Relaxed point defects in GaCo2O6 (P42/mnm)

Each is one defect in a periodic cell, named by the atoms that it adds and removes. Nearby atoms may have rearranged, and its site needn't be the most stable one. Unless it was free, the lattice is the bulk crystal's, which may come from another functional.

One O vacancy (Co20Ga10O59, net moment 28 μB), relaxed in r2SCAN:
89
Lattice="4.3461 0 8.6438 4.3461 -8.6922 0 8.6922 4.3461 0" pbc="T T T"
Ga 4.373 -8.679 0.027
O 2.991 -5.712 0.019
Ga 4.364 -4.364 0.006
O 5.73 -2.996 0.009
O 10.097 -2.979 0.019
O 2.956 -1.369 0.007
O 7.318 -1.367 0.003
O 10.052 1.366 0.01
O 7.32 2.969 0.005
Co 6.626 -6.422 1.32
Co 2.183 -2.201 1.445
Co 6.514 -2.173 1.44
Co 6.477 2.141 1.399
O 5.214 -5.309 1.481
O 9.556 -5.217 1.467
O 3.496 -3.49 1.48
O 7.83 -3.474 1.482
O 12.248 -3.452 1.55
Co 10.866 -2.157 1.455
O 5.197 -0.876 1.478
O 9.545 -0.878 1.479
O 3.369 0.838 1.477
O 7.797 0.862 1.466
O 9.585 3.528 1.545
O 7.374 -5.678 2.804
O 11.661 -5.722 2.833
O 5.661 -3.066 2.842
O 10.009 -3.049 2.844
O 3.058 -1.343 2.841
O 7.369 -1.303 2.842
O 11.719 -1.277 2.841
O 5.593 1.292 2.819
O 9.99 1.289 2.834
Co 12.873 -4.523 2.899
Co 4.366 -4.354 2.881
Co 8.708 -4.328 2.886
Co 4.318 -0.013 2.88
Co 8.677 -0.013 2.876
O 7.803 -7.903 4.292
O 5.158 -5.226 4.29
O 9.499 -5.147 4.321
O 7.891 -3.534 4.325
O 12.291 -3.509 4.262
Ga 6.504 -2.174 4.323
Ga 10.882 -2.16 4.316
O 5.125 -0.802 4.327
O 9.487 -0.817 4.315
O 7.873 0.798 4.31
O 12.257 0.79 4.326
Ga 6.451 2.108 4.329
Ga 10.863 2.146 4.311
O 9.534 3.582 4.263
Ga 6.661 -6.387 4.407
O 11.753 -5.643 5.737
Co 13.067 -4.327 5.741
Co 8.73 -4.304 5.773
O 5.659 -3.068 5.8
O 10.024 -3.037 5.787
O 14.368 -3.027 5.778
O 7.374 -1.3 5.799
O 11.746 -1.309 5.801
Co 4.309 -0.013 5.773
Co 8.683 -0.012 5.754
Co 13.05 -0.023 5.762
O 5.606 1.298 5.799
O 9.984 1.301 5.786
O 11.718 3.036 5.793
O 7.442 -5.608 5.87
Co 10.879 -6.507 7.145
O 7.815 0.866 7.142
O 7.817 -7.834 7.193
O 9.603 -5.186 7.158
O 13.915 -5.211 7.153
O 12.182 -3.471 7.157
O 7.849 -3.446 7.181
Co 6.512 -2.178 7.207
Co 10.874 -2.173 7.204
Co 15.23 -2.168 7.227
O 5.199 -0.879 7.174
O 9.556 -0.883 7.162
O 13.911 -0.882 7.177
O 12.165 0.865 7.15
Co 10.856 2.168 7.187
O 10.097 -7.282 8.601
O 11.726 -5.691 8.56
Ga 13.082 -4.298 8.637
Ga 8.662 -0.014 8.641
Ga 13.029 0.004 8.639
O 10.02 1.359 8.617
